Relaxed surfaces of PrBr2 (I4/mmm)

Miller indices refer to the conventional cell with roughly a = 3.7 Å, c = 12.7 Å. A slab's termination, or an adsorbate's site, needn't be the most stable one. Unless it was free, the lattice is the bulk crystal's, which may come from another functional.

A (001) slab (4 Br and 2 Pr atoms), relaxed in r2SCAN+rVV10:
6
Lattice="3.6621 0 0 0 3.6621 0 0 0 25.4444" pbc="T T F"
Br 0 0 7.76
Pr 1.831 1.831 9.511
Br 0 0 11.251
Br 1.831 1.831 14.193
Pr 0 0 15.933
Br 1.831 1.831 17.685
